Relaxed structures from a DFT study of Hf(NEtMe)4 adsorbed on 4H-SiC(0001), with one OH on each top Si atom

They can include metastable forms and reference structures, such as a clean host or a free molecule. Learned potentials proposed many of the starting structures, and made any amorphous part.

A slab (C100H76HfN4O22Si88), relaxed in r2SCAN+rVV10 with the first 66 atoms held:
291
Lattice="14.0911 0 0 -4.026 12.7843 0 0 0 35" pbc="T T F"
H 0 0 5
H 3.02 0.581 5
H 6.039 1.162 5
H 9.059 1.743 5
H 12.078 2.324 5
H 1.007 2.905 5
H 4.026 3.486 5
H 7.046 4.067 5
H 10.065 4.649 5
H -1.006 5.23 5
H 2.013 5.811 5
H 5.033 6.392 5
H 8.052 6.973 5
H 11.072 7.554 5
H 0 8.135 5
H 3.02 8.716 5
H 6.039 9.297 5
H 9.059 9.879 5
H -2.013 10.46 5
H 1.007 11.041 5
H 4.026 11.622 5
H 7.046 12.203 5
C 0 0 6.098
C 3.019 0.581 6.098
C 6.039 1.162 6.098
C 9.059 1.743 6.098
C 12.078 2.324 6.098
C 1.006 2.906 6.098
C 4.026 3.487 6.098
C 7.045 4.068 6.098
C 10.065 4.649 6.098
C -1.006 5.23 6.098
C 2.013 5.811 6.098
C 5.032 6.392 6.098
C 8.052 6.973 6.098
C 11.072 7.554 6.098
C 0 8.136 6.098
C 3.019 8.717 6.098
C 6.039 9.298 6.098
C 9.059 9.879 6.098
C -2.013 10.46 6.098
C 1.006 11.041 6.098
C 4.026 11.622 6.098
C 7.045 12.203 6.098
Si 9.394 0 6.729
Si 12.414 0.581 6.729
Si 1.342 1.162 6.729
Si 4.362 1.743 6.729
Si 7.381 2.324 6.729
Si 10.4 2.906 6.729
Si -0.671 3.487 6.729
Si 2.349 4.068 6.729
Si 5.368 4.649 6.729
Si 8.387 5.23 6.729
Si 11.407 5.811 6.729
Si 0.336 6.392 6.729
Si 3.355 6.973 6.729
Si 6.375 7.554 6.729
Si 9.394 8.136 6.729
Si -1.677 8.717 6.729
Si 1.342 9.298 6.729
Si 4.362 9.879 6.729
Si 7.381 10.46 6.729
Si 10.4 11.041 6.729
Si -0.671 11.622 6.729
Si 2.349 12.203 6.729
C 9.394 -0.001 8.617
C 12.413 0.582 8.617
C 1.343 1.161 8.617
C 4.361 1.744 8.617
C 7.381 2.323 8.617
C 10.4 2.906 8.617
C -0.67 3.486 8.617
C 2.348 4.069 8.617
C 5.369 4.648 8.616
C 8.387 5.231 8.617
C 11.408 5.81 8.617
C 0.335 6.393 8.616
C 3.356 6.973 8.617
C 6.374 7.555 8.616
C 9.394 8.135 8.617
C -1.678 8.718 8.617
C 1.343 9.297 8.617
C 4.361 9.88 8.617
C 7.382 10.459 8.617
C 10.4 11.042 8.617
C -0.67 11.621 8.617
C 2.348 12.204 8.617
Si -0.001 0.001 9.246
Si 3.021 0.579 9.246
Si 6.038 1.162 9.246
Si 9.059 1.742 9.245
Si 12.077 2.325 9.245
Si 1.007 2.904 9.245
Si 4.024 3.488 9.245
Si 7.046 4.066 9.245
Si 10.064 4.65 9.245
Si -1.006 5.229 9.245
Si 2.011 5.812 9.245
Si 5.033 6.391 9.245
Si 8.051 6.974 9.245
Si 11.072 7.553 9.245
Si -0.001 8.137 9.245
Si 3.02 8.716 9.246
Si 6.038 9.299 9.245
Si 9.059 9.878 9.245
Si -2.014 10.461 9.246
Si 1.007 11.04 9.247
Si 4.024 11.623 9.247
Si 7.046 12.202 9.245
C -0.002 0.003 11.129
C 3.024 0.577 11.13
C 6.036 1.164 11.13
C 9.062 1.74 11.128
C 12.076 2.327 11.128
C 1.01 2.902 11.128
C 4.023 3.49 11.128
C 7.049 4.064 11.127
C 10.063 4.652 11.128
C -1.004 5.226 11.127
C 2.01 5.814 11.127
C 5.036 6.389 11.127
C 8.05 6.976 11.128
C 11.074 7.551 11.127
C -0.003 8.138 11.128
C 3.022 8.714 11.131
C 6.037 9.3 11.128
C 9.062 9.875 11.129
C -2.015 10.463 11.129
C 1.01 11.037 11.131
C 4.023 11.624 11.131
C 7.049 12.2 11.128
Si 7.713 0.585 11.765
Si 10.74 1.157 11.763
Si -0.339 1.747 11.763
Si 2.688 2.318 11.764
Si 5.7 2.91 11.761
Si 8.727 3.482 11.763
Si 11.739 4.072 11.763
Si 0.675 4.644 11.762
Si 3.686 5.235 11.762
Si 6.714 5.806 11.763
Si 9.726 6.396 11.763
Si -1.339 6.968 11.762
Si 1.673 7.558 11.763
Si 4.702 8.13 11.762
Si 7.713 8.721 11.764
Si 10.74 9.292 11.764
Si -0.34 9.883 11.765
Si 2.687 10.456 11.77
Si 5.7 11.045 11.764
Si 8.727 11.617 11.764
Si -2.352 12.207 11.765
Si 0.675 12.777 11.769
C 7.703 0.59 13.655
C 10.743 1.146 13.655
C -0.35 1.751 13.655
C 2.69 2.308 13.656
C 5.689 2.914 13.651
C 8.729 3.471 13.654
C 11.728 4.075 13.655
C 0.677 4.633 13.653
C 3.676 5.24 13.652
C 6.717 5.795 13.655
C 9.715 6.4 13.655
C -1.337 6.956 13.652
C 1.661 7.562 13.654
C 4.705 8.119 13.652
C 7.702 8.724 13.656
C 10.742 9.281 13.655
C -0.35 9.886 13.655
C 2.69 10.445 13.666
C 5.69 11.049 13.654
C 8.73 11.606 13.657
C -2.362 12.212 13.656
C 0.679 12.766 13.664
Si 14.071 0.006 14.265
Si 3.025 0.559 14.271
Si 6.018 1.169 14.262
Si 9.063 1.722 14.263
Si 12.057 2.33 14.264
Si 1.009 2.884 14.262
Si 4.005 3.495 14.257
Si 7.048 4.045 14.261
Si 10.043 4.655 14.264
Si -1.004 5.208 14.263
Si 1.991 5.817 14.263
Si 5.036 6.37 14.263
Si 8.031 6.979 14.264
Si 11.075 7.531 14.263
Si -0.024 8.141 14.261
Si 3.024 8.691 14.261
Si 6.018 9.304 14.263
Si 9.062 9.856 14.265
Si -2.035 10.466 14.264
Si 1.009 11.016 14.281
Si 4.008 11.63 14.269
Si 7.049 12.18 14.264
O 13.942 0 15.915
O 2.965 0.429 15.915
O 5.893 1.181 15.911
O 9.045 1.607 15.912
O 11.93 2.321 15.913
O 0.969 2.767 15.912
O 3.879 3.488 15.903
O 7.017 3.918 15.912
O 9.915 4.645 15.913
O -1.032 5.087 15.912
O 1.863 5.806 15.913
O 5.01 6.245 15.913
O 7.904 6.969 15.913
O 11.05 7.409 15.913
O -0.16 8.126 15.909
O 3.006 8.547 15.907
O 5.889 9.289 15.913
O 9.035 9.732 15.914
O -2.171 10.46 15.913
O 0.917 10.867 15.922
O 3.902 11.627 15.913
O 7.019 12.058 15.914
H 0.209 0.804 16.323
H 9.893 1.858 16.313
H 6.24 2.003 16.294
H 1.801 3.041 16.33
H 12.298 3.12 16.322
H 7.861 4.161 16.324
H 4.255 4.279 16.321
H -0.187 5.334 16.321
H 10.278 5.446 16.323
H 5.856 6.488 16.321
H 2.231 6.605 16.322
H -2.193 7.651 16.317
H 8.265 7.77 16.324
H 3.857 8.775 16.315
H 0.169 8.943 16.319
H 9.88 9.975 16.323
H 6.243 10.092 16.327
H -1.815 11.27 16.315
H 7.865 12.302 16.323
H 4.31 12.405 16.325
H 3.772 0.669 16.397
H 1.673 11.136 16.468
H 7.114 0.763 17.944
H 1.673 8.989 17.909
H 2.899 2.33 17.998
H 3.81 10.112 18.039
H 1.97 0.057 18.155
H 5.342 2.836 18.201
H -0.545 10.164 18.165
H 7.673 2.322 18.556
H 8.678 0.871 18.741
C 7.644 1.244 18.779
H 4.333 4.133 18.842
H -0.573 8.528 18.823
C -0.136 9.521 18.948
C 1.375 9.451 18.862
C 3.42 2.192 18.958
C 4.636 3.094 18.992
C 3.473 10.536 18.994
N 2.027 10.742 19.011
C 2.459 0.033 19.14
H 4.014 11.471 19.141
N 3.709 0.78 19.151
H -1.411 11.771 19.41
H 1.744 8.767 19.647
H 2.705 2.519 19.734
H 3.787 9.842 19.791
Hf 1.345 12.537 19.817
H 1.745 0.449 19.867
H 5.161 3.024 19.948
H -0.454 9.903 19.923
N 6.975 0.961 20.032
H 9.676 1.04 20.779
H 7.743 2.65 21.007
C 7.599 1.572 21.19
C 8.936 0.943 21.575
N 0.809 12.083 21.717
H 3.119 0.462 21.808
H 2.289 10.594 21.792
H 4.78 12.665 21.79
H 6.909 1.482 22.032
C 1.543 11.06 22.442
H 9.345 1.426 22.465
C -0.285 12.654 22.485
H 0.872 10.264 22.8
H -0.923 11.844 22.876
H 4.77 1.602 23.276
H 2.075 11.458 23.315
C 4.184 0.757 23.645
H 3.315 1.151 24.177
H 4.792 0.209 24.366

A slab (C100H76HfN4O22Si88), relaxed in r2SCAN+rVV10 with the first 66 atoms held:
291
Lattice="14.0911 0 0 -4.026 12.7843 0 0 0 35" pbc="T T F"
H 0 0 5
H 3.02 0.581 5
H 6.039 1.162 5
H 9.059 1.743 5
H 12.078 2.324 5
H 1.007 2.905 5
H 4.026 3.486 5
H 7.046 4.067 5
H 10.065 4.649 5
H -1.006 5.23 5
H 2.013 5.811 5
H 5.033 6.392 5
H 8.052 6.973 5
H 11.072 7.554 5
H 0 8.135 5
H 3.02 8.716 5
H 6.039 9.297 5
H 9.059 9.879 5
H -2.013 10.46 5
H 1.007 11.041 5
H 4.026 11.622 5
H 7.046 12.203 5
C 0 0 6.098
C 3.019 0.581 6.098
C 6.039 1.162 6.098
C 9.059 1.743 6.098
C 12.078 2.324 6.098
C 1.006 2.906 6.098
C 4.026 3.487 6.098
C 7.045 4.068 6.098
C 10.065 4.649 6.098
C -1.006 5.23 6.098
C 2.013 5.811 6.098
C 5.032 6.392 6.098
C 8.052 6.973 6.098
C 11.072 7.554 6.098
C 0 8.136 6.098
C 3.019 8.717 6.098
C 6.039 9.298 6.098
C 9.059 9.879 6.098
C -2.013 10.46 6.098
C 1.006 11.041 6.098
C 4.026 11.622 6.098
C 7.045 12.203 6.098
Si 9.394 0 6.729
Si 12.414 0.581 6.729
Si 1.342 1.162 6.729
Si 4.362 1.743 6.729
Si 7.381 2.324 6.729
Si 10.4 2.906 6.729
Si -0.671 3.487 6.729
Si 2.349 4.068 6.729
Si 5.368 4.649 6.729
Si 8.387 5.23 6.729
Si 11.407 5.811 6.729
Si 0.336 6.392 6.729
Si 3.355 6.973 6.729
Si 6.375 7.554 6.729
Si 9.394 8.136 6.729
Si -1.677 8.717 6.729
Si 1.342 9.298 6.729
Si 4.362 9.879 6.729
Si 7.381 10.46 6.729
Si 10.4 11.041 6.729
Si -0.671 11.622 6.729
Si 2.349 12.203 6.729
C 9.395 -0.001 8.617
C 12.413 0.582 8.617
C 1.343 1.161 8.617
C 4.361 1.744 8.617
C 7.382 2.323 8.617
C 10.4 2.906 8.617
C -0.671 3.486 8.617
C 2.348 4.069 8.617
C 5.369 4.648 8.616
C 8.387 5.231 8.617
C 11.408 5.81 8.617
C 0.335 6.393 8.617
C 3.356 6.972 8.617
C 6.374 7.555 8.616
C 9.395 8.135 8.617
C -1.678 8.717 8.617
C 1.342 9.297 8.617
C 4.361 9.88 8.617
C 7.382 10.459 8.617
C 10.4 11.042 8.617
C -0.671 11.621 8.617
C 2.348 12.204 8.617
Si -0.001 0.001 9.246
Si 3.02 0.58 9.246
Si 6.038 1.163 9.246
Si 9.059 1.742 9.246
Si 12.077 2.325 9.246
Si 1.007 2.904 9.246
Si 4.024 3.487 9.245
Si 7.046 4.066 9.245
Si 10.064 4.65 9.246
Si -1.006 5.228 9.245
Si 2.011 5.812 9.245
Si 5.033 6.391 9.245
Si 8.051 6.974 9.245
Si 11.072 7.553 9.245
Si -0.001 8.136 9.246
Si 3.02 8.715 9.245
Si 6.038 9.299 9.245
Si 9.059 9.878 9.246
Si -2.014 10.461 9.246
Si 1.007 11.04 9.245
Si 4.025 11.623 9.246
Si 7.047 12.202 9.245
C 14.089 0.003 11.13
C 3.023 0.577 11.13
C 6.036 1.165 11.129
C 9.062 1.74 11.129
C 12.075 2.327 11.129
C 1.01 2.902 11.129
C 4.023 3.489 11.127
C 7.049 4.064 11.127
C 10.063 4.652 11.129
C -1.004 5.226 11.128
C 2.01 5.814 11.128
C 5.036 6.388 11.127
C 8.05 6.976 11.128
C 11.074 7.551 11.128
C -0.002 8.138 11.129
C 3.022 8.713 11.128
C 6.037 9.3 11.127
C 9.062 9.875 11.129
C -2.015 10.463 11.129
C 1.01 11.037 11.128
C 4.023 11.625 11.129
C 7.049 12.2 11.128
Si 7.713 0.585 11.765
Si 10.74 1.157 11.765
Si -0.34 1.747 11.765
Si 2.688 2.319 11.764
Si 5.699 2.91 11.762
Si 8.727 3.481 11.764
Si 11.738 4.072 11.764
Si 0.675 4.644 11.764
Si 3.686 5.234 11.762
Si 6.715 5.806 11.762
Si 9.725 6.396 11.764
Si -1.339 6.967 11.762
Si 1.674 7.559 11.765
Si 4.701 8.13 11.762
Si 7.713 8.72 11.763
Si 10.74 9.293 11.765
Si -0.339 9.883 11.764
Si 2.687 10.454 11.764
Si 5.7 11.045 11.762
Si 8.727 11.617 11.765
Si -2.353 12.207 11.765
Si 0.675 12.777 11.766
C 7.701 0.589 13.658
C 10.742 1.146 13.657
C -0.35 1.751 13.657
C 2.691 2.308 13.656
C 5.688 2.915 13.652
C 8.729 3.47 13.656
C 11.728 4.075 13.657
C 0.677 4.633 13.656
C 3.675 5.238 13.652
C 6.717 5.794 13.653
C 9.714 6.4 13.656
C -1.337 6.956 13.652
C 1.664 7.563 13.658
C 4.704 8.118 13.652
C 7.703 8.724 13.654
C 10.743 9.281 13.657
C -0.349 9.888 13.655
C 2.691 10.443 13.655
C 5.69 11.049 13.651
C 8.729 11.606 13.657
C -2.363 12.21 13.657
C 0.678 12.765 13.658
Si 14.069 0.005 14.266
Si 3.023 0.558 14.265
Si 6.016 1.17 14.26
Si 9.061 1.721 14.268
Si 12.057 2.33 14.266
Si 1.01 2.883 14.265
Si 4.004 3.494 14.263
Si 7.048 4.045 14.263
Si 10.043 4.655 14.265
Si -1.003 5.207 14.264
Si 1.992 5.817 14.264
Si 5.036 6.368 14.258
Si 8.03 6.979 14.265
Si 11.075 7.531 14.264
Si -0.024 8.142 14.259
Si 3.026 8.695 14.267
Si 6.018 9.304 14.258
Si 9.062 9.856 14.266
Si -2.033 10.466 14.266
Si 1.014 11.016 14.273
Si 4.006 11.627 14.262
Si 7.048 12.18 14.265
O 2.99 0.437 15.915
O 5.877 1.179 15.908
O 9.034 1.603 15.916
O 11.93 2.321 15.915
O 0.981 2.761 15.914
O 3.877 3.489 15.913
O 7.017 3.921 15.913
O 9.915 4.646 15.914
O -1.03 5.087 15.914
O 1.864 5.808 15.915
O 5.004 6.234 15.904
O 7.899 6.971 15.914
O 11.049 7.405 15.913
O -0.164 8.134 15.905
O 3.006 8.574 15.917
O 5.89 9.299 15.906
O 9.033 9.732 15.915
O -2.155 10.455 15.916
O 0.972 10.878 15.92
O 3.881 11.595 15.905
O 7.016 12.055 15.915
O 9.915 12.778 15.915
H 3.828 0.701 16.328
H 0.217 0.792 16.327
H 9.879 1.846 16.326
H 6.222 1.994 16.307
H 1.825 3.009 16.325
H 12.295 3.121 16.325
H 7.864 4.156 16.324
H 4.228 4.299 16.317
H -0.185 5.331 16.323
H 10.277 5.447 16.324
H 5.843 6.476 16.325
H 2.227 6.609 16.325
H -2.192 7.643 16.318
H 8.259 7.772 16.325
H 3.836 8.856 16.337
H 0.157 8.955 16.312
H 9.877 9.975 16.326
H 6.231 10.111 16.311
H -1.787 11.254 16.326
H 7.861 12.297 16.326
H 4.23 12.384 16.346
H 1.799 11.105 16.377
H 7.058 0.515 17.944
H 5.901 7.869 18.047
H 1.624 8.79 17.976
H 0.842 12.503 18.155
H 3.566 6.984 18.263
H 6.378 10.353 18.466
H 4.388 12.36 18.54
H 0.995 7.247 18.554
H -0.018 8.7 18.619
H 4.753 5.779 18.763
C 1.008 8.329 18.76
C 3.408 12.762 18.825
C 4.327 6.753 19.012
C 5.406 7.819 19.03
N 2.514 11.655 19.137
C 1.117 12.059 19.123
H 0.467 11.195 19.284
N 4.886 9.124 19.382
C 5.938 10.122 19.448
H 8.299 1.78 19.674
H 6.192 7.533 19.749
H 4.899 0.016 19.899
H 5.559 11.069 19.859
C 7.63 0.969 19.972
H 3.834 6.678 19.984
Hf 3.118 9.904 20.044
N 1.547 8.627 20.071
H 6.757 9.802 20.108
H 6.682 1.416 20.278
H -1.21 8.364 20.525
H 8.06 0.466 20.843
H 0.79 6.896 20.977
C 0.842 7.982 21.161
C -0.568 8.518 21.394
H -0.536 9.589 21.607
N 3.447 10.323 22.002
H 1.694 11.482 21.988
H 1.432 8.119 22.072
H -1.036 8.014 22.242
H 5.349 9.522 22.198
C 2.472 11.152 22.686
C 4.565 9.933 22.84
H 2.933 12.058 23.108
H 4.992 10.825 23.33
H 3.831 7.989 23.438
H 1.964 10.625 23.504
C 4.212 8.899 23.906
H 5.093 8.638 24.497
H 3.451 9.271 24.594

A slab (C100H76HfN4O22Si88), relaxed in r2SCAN+rVV10 with the first 66 atoms held:
291
Lattice="14.0911 0 0 -4.026 12.7843 0 0 0 35" pbc="T T F"
H 0 0 5
H 3.02 0.581 5
H 6.039 1.162 5
H 9.059 1.743 5
H 12.078 2.324 5
H 1.007 2.905 5
H 4.026 3.486 5
H 7.046 4.067 5
H 10.065 4.649 5
H -1.006 5.23 5
H 2.013 5.811 5
H 5.033 6.392 5
H 8.052 6.973 5
H 11.072 7.554 5
H 0 8.135 5
H 3.02 8.716 5
H 6.039 9.297 5
H 9.059 9.879 5
H -2.013 10.46 5
H 1.007 11.041 5
H 4.026 11.622 5
H 7.046 12.203 5
C 0 0 6.098
C 3.019 0.581 6.098
C 6.039 1.162 6.098
C 9.059 1.743 6.098
C 12.078 2.324 6.098
C 1.006 2.906 6.098
C 4.026 3.487 6.098
C 7.045 4.068 6.098
C 10.065 4.649 6.098
C -1.006 5.23 6.098
C 2.013 5.811 6.098
C 5.032 6.392 6.098
C 8.052 6.973 6.098
C 11.072 7.554 6.098
C 0 8.136 6.098
C 3.019 8.717 6.098
C 6.039 9.298 6.098
C 9.059 9.879 6.098
C -2.013 10.46 6.098
C 1.006 11.041 6.098
C 4.026 11.622 6.098
C 7.045 12.203 6.098
Si 9.394 0 6.729
Si 12.414 0.581 6.729
Si 1.342 1.162 6.729
Si 4.362 1.743 6.729
Si 7.381 2.324 6.729
Si 10.4 2.906 6.729
Si -0.671 3.487 6.729
Si 2.349 4.068 6.729
Si 5.368 4.649 6.729
Si 8.387 5.23 6.729
Si 11.407 5.811 6.729
Si 0.336 6.392 6.729
Si 3.355 6.973 6.729
Si 6.375 7.554 6.729
Si 9.394 8.136 6.729
Si -1.677 8.717 6.729
Si 1.342 9.298 6.729
Si 4.362 9.879 6.729
Si 7.381 10.46 6.729
Si 10.4 11.041 6.729
Si -0.671 11.622 6.729
Si 2.349 12.203 6.729
C 9.395 -0.001 8.617
C 12.413 0.582 8.617
C 1.343 1.161 8.617
C 4.361 1.744 8.617
C 7.381 2.324 8.617
C 10.4 2.906 8.616
C -0.67 3.486 8.616
C 2.348 4.069 8.617
C 5.369 4.648 8.617
C 8.387 5.231 8.617
C 11.408 5.81 8.616
C 0.335 6.393 8.617
C 3.356 6.973 8.618
C 6.373 7.555 8.617
C 9.394 8.134 8.617
C -1.678 8.717 8.617
C 1.343 9.297 8.617
C 4.36 9.879 8.617
C 7.381 10.459 8.617
C 10.4 11.042 8.616
C -0.67 11.621 8.617
C 2.348 12.204 8.617
Si -0.001 0.001 9.245
Si 3.02 0.58 9.245
Si 6.038 1.163 9.245
Si 9.059 1.742 9.245
Si 12.077 2.325 9.245
Si 1.007 2.904 9.245
Si 4.025 3.488 9.245
Si 7.046 4.067 9.246
Si 10.064 4.65 9.244
Si -1.006 5.228 9.244
Si 2.012 5.813 9.247
Si 5.033 6.391 9.247
Si 8.05 6.973 9.246
Si 11.072 7.553 9.244
Si 0 8.136 9.247
Si 3.02 8.715 9.248
Si 6.037 9.298 9.246
Si 9.059 9.877 9.245
Si -2.014 10.461 9.245
Si 1.008 11.04 9.245
Si 4.025 11.623 9.246
Si 7.046 12.201 9.245
C 14.089 0.003 11.128
C 3.023 0.577 11.128
C 6.037 1.165 11.128
C 9.062 1.739 11.127
C 12.076 2.327 11.127
C 1.01 2.902 11.128
C 4.024 3.489 11.128
C 7.048 4.066 11.131
C 10.063 4.651 11.126
C -1.003 5.225 11.127
C 2.011 5.814 11.131
C 5.035 6.388 11.131
C 8.049 6.974 11.129
C 11.074 7.551 11.126
C -0.001 8.137 11.131
C 3.022 8.713 11.132
C 6.036 9.299 11.13
C 9.062 9.875 11.127
C -2.016 10.463 11.127
C 1.011 11.038 11.128
C 4.024 11.624 11.129
C 7.049 12.199 11.128
Si 7.713 0.585 11.763
Si 10.74 1.156 11.762
Si -0.339 1.747 11.763
Si 2.688 2.319 11.763
Si 5.7 2.909 11.763
Si 8.728 3.481 11.761
Si 11.738 4.071 11.762
Si 0.675 4.644 11.764
Si 3.686 5.233 11.765
Si 6.712 5.807 11.77
Si 9.725 6.395 11.762
Si -1.339 6.966 11.76
Si 1.675 7.558 11.772
Si 4.699 8.129 11.769
Si 7.714 8.719 11.762
Si 10.74 9.292 11.763
Si -0.339 9.884 11.761
Si 2.688 10.454 11.766
Si 5.7 11.044 11.763
Si 8.727 11.616 11.763
Si -2.352 12.207 11.763
Si 0.675 12.779 11.763
C -1.338 6.954 13.649
C -0.35 9.889 13.65
C 7.703 0.589 13.654
C 10.743 1.145 13.653
C -0.35 1.751 13.655
C 2.69 2.307 13.654
C 5.69 2.912 13.655
C 8.732 3.47 13.651
C 11.728 4.075 13.654
C 0.677 4.633 13.655
C 3.676 5.235 13.654
C 6.713 5.797 13.668
C 9.715 6.398 13.651
C 1.665 7.562 13.671
C 4.7 8.119 13.662
C 7.705 8.723 13.65
C 10.743 9.281 13.655
C 2.69 10.445 13.658
C 5.69 11.048 13.655
C 8.73 11.605 13.654
C -2.363 12.211 13.654
C 0.677 12.769 13.656
Si 14.07 0.006 14.263
Si 3.023 0.559 14.263
Si 6.019 1.167 14.264
Si 9.064 1.72 14.262
Si 12.056 2.33 14.263
Si 1.01 2.883 14.263
Si 4.005 3.49 14.262
Si 7.052 4.043 14.26
Si 10.044 4.655 14.261
Si -1.003 5.206 14.262
Si 1.994 5.813 14.273
Si 5.029 6.371 14.276
Si 8.033 6.98 14.27
Si 11.074 7.529 14.261
Si -0.028 8.142 14.255
Si 3.024 8.7 14.287
Si 6.021 9.3 14.257
Si 9.062 9.856 14.262
Si -2.034 10.466 14.263
Si 1.009 11.019 14.264
Si 4.007 11.628 14.261
Si 7.05 12.18 14.263
O 2.995 0.437 15.913
O 5.897 1.156 15.915
O 9.039 1.594 15.912
O 11.929 2.323 15.912
O 0.985 2.757 15.913
O 3.887 3.473 15.913
O 7.048 3.9 15.907
O 9.917 4.646 15.911
O -1.024 5.082 15.912
O 1.849 5.755 15.919
O 4.904 6.219 15.913
O 7.939 6.981 15.916
O 11.05 7.404 15.911
O -0.202 8.152 15.896
O 2.969 8.606 15.933
O 5.907 9.27 15.899
O 9.037 9.738 15.914
O -2.161 10.465 15.913
O 0.969 10.898 15.915
O 3.885 11.625 15.912
O 7.027 12.064 15.913
O 9.919 12.783 15.913
H 3.841 0.68 16.321
H 0.214 0.802 16.319
H 9.889 1.829 16.317
H 6.265 1.956 16.321
H 1.833 3.001 16.316
H 12.284 3.129 16.318
H 7.901 4.146 16.302
H 4.245 4.281 16.316
H -0.16 5.285 16.307
H 10.262 5.458 16.316
H -2.189 7.645 16.309
H 8.298 7.791 16.311
H 0.158 8.955 16.303
H 9.884 9.982 16.318
H 6.271 10.057 16.331
H 1.813 11.137 16.329
H -1.807 11.275 16.314
H 7.876 12.304 16.317
H 4.238 12.436 16.311
H 2.313 6.452 16.41
H 3.742 8.945 16.417
H 5.575 6.613 16.491
H 6.025 4.585 17.871
H 0.484 6.819 17.96
H 1.328 8.343 18.041
H 5.548 11.037 18.048
H 4.361 4.782 18.378
H 7.649 6.307 18.393
H 6.443 9.559 18.43
H 3.084 11.017 18.362
C 1.034 7.479 18.643
H 1.747 4.788 18.697
C 5.398 4.901 18.714
C 5.652 10.224 18.782
N 4.412 9.49 18.933
N 5.623 6.315 18.994
N 2.245 6.813 19.099
C 7.023 6.617 19.241
C 3.272 10.354 19.222
H 2.375 9.726 19.31
H 7.168 7.694 19.367
H -0.782 8.419 19.35
C 2.004 5.449 19.539
Hf 4.084 7.56 19.526
H 5.383 2.941 19.632
H 5.999 10.681 19.719
C 0.103 7.93 19.765
C 5.64 3.969 19.899
H 2.893 5.032 20.027
H 7.418 6.133 20.145
H 6.687 3.976 20.209
H 1.193 5.386 20.276
H -0.239 7.09 20.371
H 0.607 8.639 20.427
H 4.193 11.931 20.415
C 3.395 11.191 20.494
H 2.464 11.73 20.684
H 5.035 4.264 20.76
H 5.972 8.475 21.369
H 3.604 10.546 21.351
N 4.072 7.642 21.564
H 2.107 7.095 22.01
C 5.313 8.094 22.166
H 6.259 6.156 22.305
C 3.039 7.336 22.525
H 5.123 8.959 22.825
C 6.069 7.02 22.945
H 3.288 6.482 23.17
H 2.841 8.194 23.188
H 7.025 7.404 23.307
H 5.499 6.682 23.811
